Relaxed structures from a DFT study of an adlayer of NH2 on Mo/N-terminated β-Mo2N(001)

They can include metastable forms and reference structures, such as a clean host or a free molecule. Learned potentials proposed many of the starting structures, and made any amorphous part.

A slab (H12Mo72N42), relaxed in rev-vdW-DF2 with the first 72 atoms held:
126
Lattice="12.0037 0 0 -3.0009 9.0027 0 0 0 27.5" pbc="T T F"
Mo 1.511 1.5 6
Mo 7.512 1.5 6
Mo -1.49 4.501 6
Mo 4.511 4.501 6
Mo 1.51 7.502 6
Mo 7.512 7.502 6
N 0.01 0 6.094
N 6.012 0 6.094
N 3.011 3.001 6.094
N 9.013 3.001 6.094
N 0.01 6.002 6.094
N 6.012 6.002 6.094
Mo 4.511 1.5 6.189
Mo 10.513 1.5 6.189
Mo 1.511 4.501 6.189
Mo 7.512 4.501 6.189
Mo -1.49 7.502 6.189
Mo 4.511 7.502 6.189
Mo 3.011 0 7.997
Mo 9.013 0 7.997
Mo 0.01 3.001 7.997
Mo 6.012 3.001 7.997
Mo 3.011 6.002 7.997
Mo 9.013 6.002 7.997
N 1.511 1.5 8.091
N 7.512 1.5 8.091
N -1.49 4.501 8.091
N 4.511 4.501 8.091
N 1.51 7.502 8.091
N 7.512 7.502 8.091
Mo 0.01 0 8.185
Mo 6.012 0 8.185
Mo 3.011 3.001 8.185
Mo 9.013 3.001 8.185
Mo 0.01 6.002 8.185
Mo 6.012 6.002 8.185
Mo 4.511 1.5 9.993
Mo 10.513 1.5 9.993
Mo 1.511 4.501 9.993
Mo 7.512 4.501 9.993
Mo -1.49 7.502 9.993
Mo 4.511 7.502 9.993
N 3.011 0 10.088
N 9.013 0 10.088
N 0.01 3.001 10.088
N 6.012 3.001 10.088
N 3.011 6.002 10.088
N 9.013 6.002 10.088
Mo 1.511 1.5 10.182
Mo 7.512 1.5 10.182
Mo -1.49 4.501 10.182
Mo 4.511 4.501 10.182
Mo 1.51 7.502 10.182
Mo 7.512 7.502 10.182
Mo 0.01 0 11.99
Mo 6.012 0 11.99
Mo 3.011 3.001 11.99
Mo 9.013 3.001 11.99
Mo 0.01 6.002 11.99
Mo 6.012 6.002 11.99
N 4.511 1.5 12.084
N 10.513 1.5 12.084
N 1.511 4.501 12.084
N 7.512 4.501 12.084
N -1.49 7.502 12.084
N 4.511 7.502 12.084
Mo 3.011 0 12.178
Mo 9.013 0 12.178
Mo 0.01 3.001 12.178
Mo 6.012 3.001 12.178
Mo 3.011 6.002 12.178
Mo 9.013 6.002 12.178
N 0.01 0.001 14.042
N 9.013 2.998 14.035
N 0.001 5.993 14.037
Mo 7.494 7.494 14.046
N 3.001 8.998 14.031
Mo 7.489 1.493 14.139
N 3.006 2.996 14.051
N 6.015 6.009 14.126
Mo 1.476 7.487 14.134
Mo 10.485 1.441 14.242
Mo 1.458 1.47 14.193
Mo 4.475 1.476 14.232
Mo 1.496 4.445 14.243
Mo 4.526 4.531 14.174
Mo 7.514 4.467 14.23
Mo 10.497 4.492 14.152
Mo -1.516 7.435 14.247
Mo 4.467 7.498 14.227
Mo 3.129 0.053 16.035
Mo 9.088 0.1 15.994
Mo 2.978 2.912 16.026
Mo 0.079 3.096 16.044
Mo 6.111 3.129 15.971
Mo 3.12 6.103 15.975
Mo 9.063 6.151 15.996
Mo 5.85 0.051 16.091
Mo 9.069 2.795 16.096
Mo 0.055 5.809 16.104
N 7.399 7.488 16.13
Mo -2.887 8.887 16.102
N 7.401 1.469 16.241
Mo 5.821 5.819 16.21
N 1.472 7.391 16.235
N 4.352 4.34 16.312
N 10.375 4.475 16.256
N 1.473 1.464 16.373
N 6.528 4.371 17.737
N 4.367 6.514 17.734
N 4.496 0.434 17.77
N 9.441 1.418 17.776
N 0.461 4.449 17.772
N 9.378 7.473 17.761
H 7.477 4.416 18.115
H 4.416 7.462 18.117
H 4.489 1.32 18.28
H 10.327 1.393 18.283
H 1.355 4.448 18.269
H -1.76 7.436 18.303
H 8.581 7.45 18.407
H 1.443 8.669 18.449
H 8.671 1.375 18.453
H 5.879 4.267 18.525
H -0.298 4.393 18.461
H 4.267 5.861 18.52

A slab (H12Mo72N42), relaxed in rev-vdW-DF2 with the first 72 atoms held:
126
Lattice="12.0037 0 0 -3.0009 9.0027 0 0 0 27.5" pbc="T T F"
Mo 1.511 1.5 6
Mo 7.512 1.5 6
Mo -1.49 4.501 6
Mo 4.511 4.501 6
Mo 1.51 7.502 6
Mo 7.512 7.502 6
N 0.01 0 6.094
N 6.012 0 6.094
N 3.011 3.001 6.094
N 9.013 3.001 6.094
N 0.01 6.002 6.094
N 6.012 6.002 6.094
Mo 4.511 1.5 6.189
Mo 10.513 1.5 6.189
Mo 1.511 4.501 6.189
Mo 7.512 4.501 6.189
Mo -1.49 7.502 6.189
Mo 4.511 7.502 6.189
Mo 3.011 0 7.997
Mo 9.013 0 7.997
Mo 0.01 3.001 7.997
Mo 6.012 3.001 7.997
Mo 3.011 6.002 7.997
Mo 9.013 6.002 7.997
N 1.511 1.5 8.091
N 7.512 1.5 8.091
N -1.49 4.501 8.091
N 4.511 4.501 8.091
N 1.51 7.502 8.091
N 7.512 7.502 8.091
Mo 0.01 0 8.185
Mo 6.012 0 8.185
Mo 3.011 3.001 8.185
Mo 9.013 3.001 8.185
Mo 0.01 6.002 8.185
Mo 6.012 6.002 8.185
Mo 4.511 1.5 9.993
Mo 10.513 1.5 9.993
Mo 1.511 4.501 9.993
Mo 7.512 4.501 9.993
Mo -1.49 7.502 9.993
Mo 4.511 7.502 9.993
N 3.011 0 10.088
N 9.013 0 10.088
N 0.01 3.001 10.088
N 6.012 3.001 10.088
N 3.011 6.002 10.088
N 9.013 6.002 10.088
Mo 1.511 1.5 10.182
Mo 7.512 1.5 10.182
Mo -1.49 4.501 10.182
Mo 4.511 4.501 10.182
Mo 1.51 7.502 10.182
Mo 7.512 7.502 10.182
Mo 0.01 0 11.99
Mo 6.012 0 11.99
Mo 3.011 3.001 11.99
Mo 9.013 3.001 11.99
Mo 0.01 6.002 11.99
Mo 6.012 6.002 11.99
N 4.511 1.5 12.084
N 10.513 1.5 12.084
N 1.511 4.501 12.084
N 7.512 4.501 12.084
N -1.49 7.502 12.084
N 4.511 7.502 12.084
Mo 3.011 0 12.178
Mo 9.013 0 12.178
Mo 0.01 3.001 12.178
Mo 6.012 3.001 12.178
Mo 3.011 6.002 12.178
Mo 9.013 6.002 12.178
N 6.031 0 14.005
N 3.024 2.992 14.025
N 9.04 3.001 14.04
N 9.009 8.979 14.044
Mo 1.525 1.513 14.087
Mo 7.53 1.502 14.132
Mo 4.501 4.534 14.135
N 0.017 5.995 14.051
N 6.027 5.996 14.059
Mo 1.514 7.537 14.114
Mo 4.587 1.508 14.236
Mo 10.611 1.53 14.232
Mo -1.507 4.536 14.207
Mo 1.54 4.47 14.246
Mo -1.415 7.513 14.243
Mo 4.527 7.469 14.217
Mo 7.449 7.574 14.237
Mo 7.588 4.514 14.26
Mo 0.042 2.985 15.942
Mo 5.902 2.972 15.995
Mo 2.88 5.929 15.986
Mo -0.09 8.947 15.993
Mo 3.22 2.926 16.083
Mo 9.197 2.89 16.09
Mo 0.147 5.871 16.106
Mo 8.913 5.917 16.056
Mo 6.198 5.975 16.116
Mo -2.807 8.92 16.103
Mo 3.186 8.871 16.057
Mo 8.943 0.071 16.216
N 1.536 1.614 16.206
N 7.43 1.614 16.218
N 4.515 4.641 16.244
N 1.497 7.587 16.21
N 7.559 7.622 16.337
N -1.468 4.513 16.376
N 9.572 1.577 17.766
N 4.596 2.555 17.757
N 7.555 5.482 17.766
N 1.57 5.561 17.762
N 4.439 8.481 17.779
N -1.398 8.562 17.756
H 10.514 1.52 18.163
H 4.637 1.652 18.234
H 7.564 4.57 18.228
H 4.457 7.547 18.194
H -1.366 7.667 18.249
H 1.616 4.674 18.271
H 1.647 0.315 18.448
H 1.589 6.332 18.441
H 7.423 0.164 18.543
H 8.904 1.611 18.547
H 4.627 3.303 18.458
H 7.617 6.215 18.483

A slab (H14Mo72N43), relaxed in rev-vdW-DF2 with the first 72 atoms held:
129
Lattice="12.0037 0 0 -3.0009 9.0027 0 0 0 27.5" pbc="T T F"
Mo 1.511 1.5 6
Mo 7.512 1.5 6
Mo -1.49 4.501 6
Mo 4.511 4.501 6
Mo 1.51 7.502 6
Mo 7.512 7.502 6
N 0.01 0 6.094
N 6.012 0 6.094
N 3.011 3.001 6.094
N 9.013 3.001 6.094
N 0.01 6.002 6.094
N 6.012 6.002 6.094
Mo 4.511 1.5 6.189
Mo 10.513 1.5 6.189
Mo 1.511 4.501 6.189
Mo 7.512 4.501 6.189
Mo -1.49 7.502 6.189
Mo 4.511 7.502 6.189
Mo 3.011 0 7.997
Mo 9.013 0 7.997
Mo 0.01 3.001 7.997
Mo 6.012 3.001 7.997
Mo 3.011 6.002 7.997
Mo 9.013 6.002 7.997
N 1.511 1.5 8.091
N 7.512 1.5 8.091
N -1.49 4.501 8.091
N 4.511 4.501 8.091
N 1.51 7.502 8.091
N 7.512 7.502 8.091
Mo 0.01 0 8.185
Mo 6.012 0 8.185
Mo 3.011 3.001 8.185
Mo 9.013 3.001 8.185
Mo 0.01 6.002 8.185
Mo 6.012 6.002 8.185
Mo 4.511 1.5 9.993
Mo 10.513 1.5 9.993
Mo 1.511 4.501 9.993
Mo 7.512 4.501 9.993
Mo -1.49 7.502 9.993
Mo 4.511 7.502 9.993
N 3.011 0 10.088
N 9.013 0 10.088
N 0.01 3.001 10.088
N 6.012 3.001 10.088
N 3.011 6.002 10.088
N 9.013 6.002 10.088
Mo 1.511 1.5 10.182
Mo 7.512 1.5 10.182
Mo -1.49 4.501 10.182
Mo 4.511 4.501 10.182
Mo 1.51 7.502 10.182
Mo 7.512 7.502 10.182
Mo 0.01 0 11.99
Mo 6.012 0 11.99
Mo 3.011 3.001 11.99
Mo 9.013 3.001 11.99
Mo 0.01 6.002 11.99
Mo 6.012 6.002 11.99
N 4.511 1.5 12.084
N 10.513 1.5 12.084
N 1.511 4.501 12.084
N 7.512 4.501 12.084
N -1.49 7.502 12.084
N 4.511 7.502 12.084
Mo 3.011 0 12.178
Mo 9.013 0 12.178
Mo 0.01 3.001 12.178
Mo 6.012 3.001 12.178
Mo 3.011 6.002 12.178
Mo 9.013 6.002 12.178
Mo 1.524 1.5 14.023
N 9.028 3.011 14.008
N 0.008 6.007 14.042
N 6.016 6.006 14.044
N -2.994 8.983 14.032
N 3.02 8.997 14.042
Mo 7.535 1.524 14.057
N 3.003 2.999 14.128
Mo 4.513 1.466 14.222
Mo 10.538 1.552 14.246
Mo 4.501 4.503 14.182
Mo 7.516 4.484 14.231
Mo 10.48 4.508 14.173
Mo 1.53 4.551 14.238
Mo 1.509 7.511 14.181
Mo 4.574 7.5 14.244
Mo 7.561 7.502 14.201
Mo -1.438 7.585 14.239
Mo 3.014 0.034 15.943
Mo 5.899 2.904 15.931
Mo -0.002 2.879 15.979
Mo 2.916 5.888 15.976
Mo 5.849 8.927 15.978
Mo -0.02 0.186 16.097
N 7.459 1.539 16.134
N 1.686 1.566 16.108
Mo 9.011 3.015 16.127
Mo 6.317 5.993 16.116
Mo -0.116 6.142 16.091
Mo 3.07 8.861 16.08
Mo 3.252 3.202 16.219
Mo 9.041 6.025 16.208
N -1.428 4.425 16.268
N 4.72 4.718 16.266
N 7.578 7.688 16.318
N 1.484 7.493 16.352
N -0.3 1.585 17.746
N 2.545 4.651 17.736
N 4.513 8.498 17.714
N 4.739 2.591 17.757
N 7.56 5.598 17.814
N -1.427 6.543 17.769
H 1.599 4.619 18.123
H 4.716 1.664 18.188
H 10.798 1.677 18.219
N 8.948 2.901 18.159
H 7.653 4.671 18.245
H -1.461 7.469 18.207
H 4.552 7.595 18.192
H 7.542 0.23 18.429
H 0.465 1.614 18.426
H 4.854 3.292 18.499
H 3.203 4.759 18.516
H -1.45 5.835 18.512
H 7.622 6.333 18.526
H 8.273 2.344 18.684
H 9.536 3.437 18.799

A slab (H14Mo72N43), relaxed in rev-vdW-DF2 with the first 72 atoms held:
129
Lattice="12.0037 0 0 -3.0009 9.0027 0 0 0 27.5" pbc="T T F"
Mo 1.511 1.5 6
Mo 7.512 1.5 6
Mo -1.49 4.501 6
Mo 4.511 4.501 6
Mo 1.51 7.502 6
Mo 7.512 7.502 6
N 0.01 0 6.094
N 6.012 0 6.094
N 3.011 3.001 6.094
N 9.013 3.001 6.094
N 0.01 6.002 6.094
N 6.012 6.002 6.094
Mo 4.511 1.5 6.189
Mo 10.513 1.5 6.189
Mo 1.511 4.501 6.189
Mo 7.512 4.501 6.189
Mo -1.49 7.502 6.189
Mo 4.511 7.502 6.189
Mo 3.011 0 7.997
Mo 9.013 0 7.997
Mo 0.01 3.001 7.997
Mo 6.012 3.001 7.997
Mo 3.011 6.002 7.997
Mo 9.013 6.002 7.997
N 1.511 1.5 8.091
N 7.512 1.5 8.091
N -1.49 4.501 8.091
N 4.511 4.501 8.091
N 1.51 7.502 8.091
N 7.512 7.502 8.091
Mo 0.01 0 8.185
Mo 6.012 0 8.185
Mo 3.011 3.001 8.185
Mo 9.013 3.001 8.185
Mo 0.01 6.002 8.185
Mo 6.012 6.002 8.185
Mo 4.511 1.5 9.993
Mo 10.513 1.5 9.993
Mo 1.511 4.501 9.993
Mo 7.512 4.501 9.993
Mo -1.49 7.502 9.993
Mo 4.511 7.502 9.993
N 3.011 0 10.088
N 9.013 0 10.088
N 0.01 3.001 10.088
N 6.012 3.001 10.088
N 3.011 6.002 10.088
N 9.013 6.002 10.088
Mo 1.511 1.5 10.182
Mo 7.512 1.5 10.182
Mo -1.49 4.501 10.182
Mo 4.511 4.501 10.182
Mo 1.51 7.502 10.182
Mo 7.512 7.502 10.182
Mo 0.01 0 11.99
Mo 6.012 0 11.99
Mo 3.011 3.001 11.99
Mo 9.013 3.001 11.99
Mo 0.01 6.002 11.99
Mo 6.012 6.002 11.99
N 4.511 1.5 12.084
N 10.513 1.5 12.084
N 1.511 4.501 12.084
N 7.512 4.501 12.084
N -1.49 7.502 12.084
N 4.511 7.502 12.084
Mo 3.011 0 12.178
Mo 9.013 0 12.178
Mo 0.01 3.001 12.178
Mo 6.012 3.001 12.178
Mo 3.011 6.002 12.178
Mo 9.013 6.002 12.178
N 6.012 0.019 14.041
N 9.003 3.003 14.034
N 0.013 6.001 14.023
N 5.99 5.995 14.021
N -3 8.999 14.022
Mo 1.512 1.488 14.115
N 3.006 3.009 14.097
Mo 10.509 4.466 14.123
Mo 1.499 7.486 14.107
Mo 7.508 7.481 14.105
Mo 4.463 1.436 14.215
Mo 7.479 1.512 14.189
Mo 10.448 1.496 14.241
Mo 1.444 4.475 14.227
Mo 4.543 4.461 14.22
Mo 7.496 4.53 14.239
Mo -1.488 7.542 14.233
Mo 4.49 7.451 14.252
Mo 3.017 0.015 15.931
Mo 9.153 0.077 15.983
Mo 0.173 3.08 15.99
Mo 3.048 6.132 16.018
Mo 9.151 6.068 15.961
Mo 11.878 0.099 16.069
Mo 8.747 3.05 16.104
Mo -0.187 6.03 16.079
Mo 6.038 5.999 16.148
Mo 3.016 8.84 16.099
N 1.537 1.422 16.227
Mo 3.029 3.035 16.18
Mo 5.979 2.984 16.21
N 10.468 4.335 16.215
N 7.559 7.441 16.193
N 1.367 7.459 16.212
N 7.466 1.344 16.291
N 4.485 4.603 16.313
N 10.477 0.522 17.722
N 4.464 2.461 17.75
N 1.465 3.5 17.718
N 3.404 7.46 17.746
N 7.486 3.412 17.799
N -1.557 6.391 17.758
H 4.461 1.515 18.144
H 10.447 1.437 18.177
H 7.381 4.33 18.246
H 1.452 4.412 18.183
N 6.109 6.096 18.185
H 4.32 7.371 18.201
H -1.578 7.276 18.269
H 1.464 2.771 18.441
H -1.614 5.616 18.429
H 2.656 7.428 18.446
H 7.436 2.664 18.498
H 4.459 3.126 18.534
H 7.425 8.805 18.452
H 6.794 6.634 18.717
H 5.52 5.551 18.816

A slab (H14Mo72N43), relaxed in rev-vdW-DF2 with the first 72 atoms held:
129
Lattice="12.0037 0 0 -3.0009 9.0027 0 0 0 27.5" pbc="T T F"
Mo 1.511 1.5 6
Mo 7.512 1.5 6
Mo -1.49 4.501 6
Mo 4.511 4.501 6
Mo 1.51 7.502 6
Mo 7.512 7.502 6
N 0.01 0 6.094
N 6.012 0 6.094
N 3.011 3.001 6.094
N 9.013 3.001 6.094
N 0.01 6.002 6.094
N 6.012 6.002 6.094
Mo 4.511 1.5 6.189
Mo 10.513 1.5 6.189
Mo 1.511 4.501 6.189
Mo 7.512 4.501 6.189
Mo -1.49 7.502 6.189
Mo 4.511 7.502 6.189
Mo 3.011 0 7.997
Mo 9.013 0 7.997
Mo 0.01 3.001 7.997
Mo 6.012 3.001 7.997
Mo 3.011 6.002 7.997
Mo 9.013 6.002 7.997
N 1.511 1.5 8.091
N 7.512 1.5 8.091
N -1.49 4.501 8.091
N 4.511 4.501 8.091
N 1.51 7.502 8.091
N 7.512 7.502 8.091
Mo 0.01 0 8.185
Mo 6.012 0 8.185
Mo 3.011 3.001 8.185
Mo 9.013 3.001 8.185
Mo 0.01 6.002 8.185
Mo 6.012 6.002 8.185
Mo 4.511 1.5 9.993
Mo 10.513 1.5 9.993
Mo 1.511 4.501 9.993
Mo 7.512 4.501 9.993
Mo -1.49 7.502 9.993
Mo 4.511 7.502 9.993
N 3.011 0 10.088
N 9.013 0 10.088
N 0.01 3.001 10.088
N 6.012 3.001 10.088
N 3.011 6.002 10.088
N 9.013 6.002 10.088
Mo 1.511 1.5 10.182
Mo 7.512 1.5 10.182
Mo -1.49 4.501 10.182
Mo 4.511 4.501 10.182
Mo 1.51 7.502 10.182
Mo 7.512 7.502 10.182
Mo 0.01 0 11.99
Mo 6.012 0 11.99
Mo 3.011 3.001 11.99
Mo 9.013 3.001 11.99
Mo 0.01 6.002 11.99
Mo 6.012 6.002 11.99
N 4.511 1.5 12.084
N 10.513 1.5 12.084
N 1.511 4.501 12.084
N 7.512 4.501 12.084
N -1.49 7.502 12.084
N 4.511 7.502 12.084
Mo 3.011 0 12.178
Mo 9.013 0 12.178
Mo 0.01 3.001 12.178
Mo 6.012 3.001 12.178
Mo 3.011 6.002 12.178
Mo 9.013 6.002 12.178
N 5.999 0.001 14.02
Mo 1.489 1.486 14.042
N 3.003 3.002 14.036
N 9.006 2.991 14.004
Mo 7.503 1.49 14.091
Mo 10.49 4.474 14.139
N 0.019 6 14.053
N 5.996 5.993 14.133
N -2.989 8.994 14.12
Mo 4.477 1.448 14.245
Mo 10.49 1.496 14.227
Mo 1.478 4.431 14.231
Mo 4.477 4.505 14.169
Mo 7.501 4.467 14.23
Mo -1.516 7.455 14.226
Mo 1.526 7.531 14.189
Mo 4.477 7.486 14.237
Mo 7.518 7.5 14.163
Mo 0.064 3.035 15.942
Mo 3.009 0.104 15.997
Mo 9.102 0.061 15.951
Mo 6.1 3.087 15.955
Mo 0.093 5.926 16.028
Mo 3.079 6.037 16.03
Mo 9.1 6.113 15.959
N 1.303 1.401 16.125
Mo 2.962 2.803 16.099
Mo 9.075 3.038 16.114
Mo 2.971 8.976 16.145
N 7.529 1.508 16.195
Mo 5.798 5.775 16.227
N 7.294 7.263 16.221
Mo 8.779 8.782 16.213
N 4.309 4.284 16.253
N -1.451 4.53 16.278
N 1.469 7.492 16.338
N 10.306 0.36 17.733
N 6.416 4.293 17.734
N 9.449 7.317 17.739
N 3.287 1.411 17.755
N 4.35 6.399 17.752
H 10.26 1.3 18.142
N 9.145 3.093 18.146
H 7.364 4.253 18.127
H 4.295 7.35 18.134
H -1.616 7.364 18.142
N 6.04 0.094 18.161
H 4.197 1.322 18.221
H 2.53 1.38 18.442
H 5.728 4.18 18.487
H 4.249 5.721 18.515
H 8.778 7.2 18.506
H 7.208 8.658 18.472
H 6.645 0.737 18.672
H 9.748 3.723 18.677
H 8.581 2.517 18.774
H 2.48 8.529 18.801

A slab (H14Mo72N43), relaxed in rev-vdW-DF2 with the first 72 atoms held:
129
Lattice="12.0037 0 0 -3.0009 9.0027 0 0 0 27.5" pbc="T T F"
Mo 1.511 1.5 6
Mo 7.512 1.5 6
Mo -1.49 4.501 6
Mo 4.511 4.501 6
Mo 1.51 7.502 6
Mo 7.512 7.502 6
N 0.01 0 6.094
N 6.012 0 6.094
N 3.011 3.001 6.094
N 9.013 3.001 6.094
N 0.01 6.002 6.094
N 6.012 6.002 6.094
Mo 4.511 1.5 6.189
Mo 10.513 1.5 6.189
Mo 1.511 4.501 6.189
Mo 7.512 4.501 6.189
Mo -1.49 7.502 6.189
Mo 4.511 7.502 6.189
Mo 3.011 0 7.997
Mo 9.013 0 7.997
Mo 0.01 3.001 7.997
Mo 6.012 3.001 7.997
Mo 3.011 6.002 7.997
Mo 9.013 6.002 7.997
N 1.511 1.5 8.091
N 7.512 1.5 8.091
N -1.49 4.501 8.091
N 4.511 4.501 8.091
N 1.51 7.502 8.091
N 7.512 7.502 8.091
Mo 0.01 0 8.185
Mo 6.012 0 8.185
Mo 3.011 3.001 8.185
Mo 9.013 3.001 8.185
Mo 0.01 6.002 8.185
Mo 6.012 6.002 8.185
Mo 4.511 1.5 9.993
Mo 10.513 1.5 9.993
Mo 1.511 4.501 9.993
Mo 7.512 4.501 9.993
Mo -1.49 7.502 9.993
Mo 4.511 7.502 9.993
N 3.011 0 10.088
N 9.013 0 10.088
N 0.01 3.001 10.088
N 6.012 3.001 10.088
N 3.011 6.002 10.088
N 9.013 6.002 10.088
Mo 1.511 1.5 10.182
Mo 7.512 1.5 10.182
Mo -1.49 4.501 10.182
Mo 4.511 4.501 10.182
Mo 1.51 7.502 10.182
Mo 7.512 7.502 10.182
Mo 0.01 0 11.99
Mo 6.012 0 11.99
Mo 3.011 3.001 11.99
Mo 9.013 3.001 11.99
Mo 0.01 6.002 11.99
Mo 6.012 6.002 11.99
N 4.511 1.5 12.084
N 10.513 1.5 12.084
N 1.511 4.501 12.084
N 7.512 4.501 12.084
N -1.49 7.502 12.084
N 4.511 7.502 12.084
Mo 3.011 0 12.178
Mo 9.013 0 12.178
Mo 0.01 3.001 12.178
Mo 6.012 3.001 12.178
Mo 3.011 6.002 12.178
Mo 9.013 6.002 12.178
N 5.986 -0.001 14.03
Mo 1.49 1.484 14.037
N 3.015 3.012 14.028
N 9 2.99 14.007
N 0.012 5.978 14.022
Mo 7.519 1.524 14.145
Mo -1.497 4.493 14.122
N 5.992 5.999 14.138
Mo 1.496 7.483 14.146
N -2.98 8.994 14.117
Mo 4.463 1.446 14.23
Mo 10.508 1.51 14.23
Mo 1.474 4.406 14.23
Mo 4.448 4.547 14.232
Mo 7.504 4.479 14.238
Mo -1.494 7.445 14.229
Mo 4.522 7.519 14.214
Mo 7.512 7.512 14.15
Mo 0.036 2.998 15.923
Mo 9.106 6.099 15.944
Mo 9.098 0.039 15.961
Mo 3.029 0.105 15.99
Mo 6.074 3.087 15.991
Mo 3.08 9 16.006
N 1.312 1.411 16.132
Mo 3.006 2.753 16.096
Mo 9.043 3.004 16.123
Mo 0.189 5.9 16.077
N -1.452 4.53 16.235
Mo 5.783 5.776 16.231
Mo 3.001 6.047 16.189
N 7.307 7.253 16.202
Mo 8.79 8.774 16.204
N 7.534 1.506 16.295
N 4.284 4.292 16.323
N 1.502 7.634 16.263
N 10.317 0.337 17.738
N 6.425 4.317 17.746
N 9.452 7.296 17.729
N 3.298 1.385 17.788
N 1.48 5.538 17.771
N 4.438 6.506 17.786
H 10.254 1.276 18.146
H 7.376 4.273 18.13
H -1.612 7.321 18.132
H 4.54 7.472 18.108
N 9.143 3.083 18.15
H 1.542 4.622 18.224
H 4.181 1.364 18.304
H 2.524 1.318 18.457
H 5.743 4.215 18.505
H 1.513 6.267 18.493
H 8.78 7.18 18.496
H 7.247 8.637 18.481
H 4.333 5.902 18.61
H 9.742 3.724 18.671
H 8.572 2.517 18.782

A slab (H16Mo72N44), relaxed in rev-vdW-DF2 with the first 72 atoms held:
132
Lattice="12.0037 0 0 -3.0009 9.0027 0 0 0 27.5" pbc="T T F"
Mo 1.511 1.5 6
Mo 7.512 1.5 6
Mo -1.49 4.501 6
Mo 4.511 4.501 6
Mo 1.51 7.502 6
Mo 7.512 7.502 6
N 0.01 0 6.094
N 6.012 0 6.094
N 3.011 3.001 6.094
N 9.013 3.001 6.094
N 0.01 6.002 6.094
N 6.012 6.002 6.094
Mo 4.511 1.5 6.189
Mo 10.513 1.5 6.189
Mo 1.511 4.501 6.189
Mo 7.512 4.501 6.189
Mo -1.49 7.502 6.189
Mo 4.511 7.502 6.189
Mo 3.011 0 7.997
Mo 9.013 0 7.997
Mo 0.01 3.001 7.997
Mo 6.012 3.001 7.997
Mo 3.011 6.002 7.997
Mo 9.013 6.002 7.997
N 1.511 1.5 8.091
N 7.512 1.5 8.091
N -1.49 4.501 8.091
N 4.511 4.501 8.091
N 1.51 7.502 8.091
N 7.512 7.502 8.091
Mo 0.01 0 8.185
Mo 6.012 0 8.185
Mo 3.011 3.001 8.185
Mo 9.013 3.001 8.185
Mo 0.01 6.002 8.185
Mo 6.012 6.002 8.185
Mo 4.511 1.5 9.993
Mo 10.513 1.5 9.993
Mo 1.511 4.501 9.993
Mo 7.512 4.501 9.993
Mo -1.49 7.502 9.993
Mo 4.511 7.502 9.993
N 3.011 0 10.088
N 9.013 0 10.088
N 0.01 3.001 10.088
N 6.012 3.001 10.088
N 3.011 6.002 10.088
N 9.013 6.002 10.088
Mo 1.511 1.5 10.182
Mo 7.512 1.5 10.182
Mo -1.49 4.501 10.182
Mo 4.511 4.501 10.182
Mo 1.51 7.502 10.182
Mo 7.512 7.502 10.182
Mo 0.01 0 11.99
Mo 6.012 0 11.99
Mo 3.011 3.001 11.99
Mo 9.013 3.001 11.99
Mo 0.01 6.002 11.99
Mo 6.012 6.002 11.99
N 4.511 1.5 12.084
N 10.513 1.5 12.084
N 1.511 4.501 12.084
N 7.512 4.501 12.084
N -1.49 7.502 12.084
N 4.511 7.502 12.084
Mo 3.011 0 12.178
Mo 9.013 0 12.178
Mo 0.01 3.001 12.178
Mo 6.012 3.001 12.178
Mo 3.011 6.002 12.178
Mo 9.013 6.002 12.178
Mo 1.489 1.49 14.026
N 3.013 3.012 14.028
N 9.002 2.989 14.011
N 0.013 5.988 14.024
N 2.997 8.999 14.007
Mo 7.498 1.487 14.132
Mo 10.505 4.491 14.147
N 5.995 5.995 14.131
Mo 1.531 7.498 14.133
N -2.981 8.995 14.122
Mo 4.482 1.452 14.235
Mo 10.506 1.51 14.227
Mo 1.472 4.412 14.223
Mo 4.459 4.532 14.212
Mo 7.505 4.476 14.238
Mo -1.503 7.441 14.228
Mo 4.51 7.534 14.219
Mo 7.517 7.504 14.154
Mo 9.112 0.058 15.947
Mo 0.042 2.984 15.921
Mo 9.101 6.106 15.947
Mo 3.011 0.099 15.973
Mo 6.097 3.101 15.972
Mo 6.052 0.05 16.125
N 1.297 1.395 16.115
Mo 2.985 2.758 16.091
Mo 9.089 3.047 16.122
Mo 0.166 5.877 16.07
N 7.573 1.545 16.238
Mo 5.769 5.789 16.22
Mo 2.991 6.008 16.163
N 7.288 7.249 16.204
N 1.487 7.615 16.222
Mo 8.774 8.767 16.213
N 4.294 4.271 16.299
N -1.437 4.541 16.273
N 10.302 0.338 17.742
N 6.428 4.321 17.732
N 9.442 7.298 17.735
N 3.281 1.381 17.756
N 1.471 5.526 17.756
N 4.41 6.453 17.76
H 7.378 4.29 18.12
H -1.621 7.327 18.135
H 4.364 7.423 18.098
N 6.073 0.138 18.156
H 4.19 1.295 18.223
H 10.253 1.277 18.154
N 9.166 3.109 18.159
H 1.527 4.611 18.211
H 2.52 1.33 18.439
H 5.745 4.205 18.489
H 1.505 6.254 18.479
H 8.771 7.18 18.502
H 7.205 8.634 18.48
H 4.314 5.817 18.561
H 6.656 0.781 18.692
H 9.757 3.752 18.687
H 8.598 2.541 18.789
H 2.492 8.578 18.781
